Relaxed surfaces of TbSnCuNi3 (R3m)

Miller indices refer to the conventional cell with roughly a = 5.0 Å, c = 12.1 Å. A slab's termination, or an adsorbate's site, needn't be the most stable one. Unless it was free, the lattice is the bulk crystal's, which may come from another functional.

A (0001) slab (2 Cu, 6 Ni, 2 Sn and 2 Tb atoms), relaxed in RPBE with the first 6 atoms held:
12
Lattice="5.1188 0 0 -2.5594 4.433 0 0 0 22.079" pbc="T T F"
Ni 1.271 0.734 10.277
Ni 3.848 0.734 10.277
Ni 2.559 2.965 10.277
Sn 0 2.955 11.802
Cu 0 0 12.346
Tb 2.559 1.478 12.849
Sn 0 0 7.817
Cu 2.559 1.478 8.167
Tb 0 2.955 8.742
Ni 0 1.516 14.194
Ni -1.247 3.675 14.194
Ni 1.247 3.675 14.194

A (0001) slab (2 Cu, 6 Ni, 2 Sn and 2 Tb atoms), relaxed in RPBE with the first 6 atoms held:
12
Lattice="5.1188 0 0 -2.5594 4.433 0 0 0 22.079" pbc="T T F"
Sn 0 0 6.567
Cu 2.559 1.478 6.917
Tb 0 2.955 7.492
Ni 1.271 0.734 9.027
Ni 3.848 0.734 9.027
Ni 2.559 2.965 9.027
Sn 0 2.955 10.548
Cu 0 0 11.007
Tb 2.559 1.478 11.75
Ni 0 1.504 12.935
Ni -1.257 3.681 12.935
Ni 1.257 3.681 12.935

A (0001) slab (2 Cu, 6 Ni, 2 Sn and 2 Tb atoms), relaxed in RPBE with the first 6 atoms held:
12
Lattice="5.1188 0 0 -2.5594 4.433 0 0 0 22.079" pbc="T T F"
Ni 0 1.516 6.635
Ni -1.247 3.675 6.635
Ni 1.247 3.675 6.635
Tb 2.559 1.478 7.98
Cu 0 0 8.483
Sn 0 2.955 9.027
Ni 1.289 0.744 10.533
Ni 3.83 0.744 10.533
Ni 2.559 2.944 10.533
Tb 0 2.955 12.081
Cu 2.559 1.478 12.659
Sn 0 0 12.987

A (0001) slab with C added as an adsorbate (1 C, 2 Cu, 6 Ni, 2 Sn and 2 Tb atoms), relaxed in RPBE with the first 6 atoms held:
13
Lattice="5.1188 0 0 -2.5594 4.433 0 0 0 22.079" pbc="T T F"
Sn 0 0 6.567
Cu 2.559 1.478 6.917
Tb 0 2.955 7.492
Ni 1.271 0.734 9.027
Ni 3.848 0.734 9.027
Ni 2.559 2.965 9.027
Sn 0 2.955 10.518
Cu 0 0 11.034
Tb 2.559 1.478 11.77
Ni 0 1.446 13.091
Ni -1.307 3.71 13.091
Ni 1.307 3.71 13.091
C 0 2.956 14.032

A (0001) slab with C added as an adsorbate (1 C, 2 Cu, 6 Ni, 2 Sn and 2 Tb atoms), relaxed in RPBE with the first 6 atoms held:
13
Lattice="5.1188 0 0 -2.5594 4.433 0 0 0 22.079" pbc="T T F"
Sn 0 0 6.567
Cu 2.559 1.478 6.917
Tb 0 2.955 7.492
Ni 1.271 0.734 9.027
Ni 3.848 0.734 9.027
Ni 2.559 2.965 9.027
Sn 0 2.956 10.524
Cu 0 0 10.998
Tb 2.559 1.476 11.755
Ni 0 1.534 13.041
Ni -1.23 3.665 13.041
Ni 1.23 3.665 13.041
C 0 0 13.953

A (0001) slab with O added as an adsorbate (2 Cu, 6 Ni, 1 O, 2 Sn and 2 Tb atoms), relaxed in RPBE with the first 6 atoms held:
13
Lattice="5.1188 0 0 -2.5594 4.433 0 0 0 22.079" pbc="T T F"
Sn 0 0 6.567
Cu 2.559 1.478 6.917
Tb 0 2.955 7.492
Ni 1.271 0.734 9.027
Ni 3.848 0.734 9.027
Ni 2.559 2.965 9.027
Sn 0 2.955 10.519
Cu 0 0 11.035
Tb 2.559 1.478 11.745
Ni 0 1.45 13.045
Ni -1.303 3.708 13.045
Ni 1.303 3.708 13.045
O 0 2.955 14.095

A (0001) slab with O added as an adsorbate (2 Cu, 6 Ni, 1 O, 2 Sn and 2 Tb atoms), relaxed in RPBE with the first 6 atoms held:
13
Lattice="5.1188 0 0 -2.5594 4.433 0 0 0 22.079" pbc="T T F"
Sn 0 0 6.567
Cu 2.559 1.478 6.917
Tb 0 2.955 7.492
Ni 1.271 0.734 9.027
Ni 3.848 0.734 9.027
Ni 2.559 2.965 9.027
Sn 0 2.955 10.528
Cu 0 0 10.987
Tb 2.559 1.478 11.714
Ni 0 1.528 13.009
Ni -1.236 3.669 13.009
Ni 1.235 3.669 13.009
O 0 0 14.034
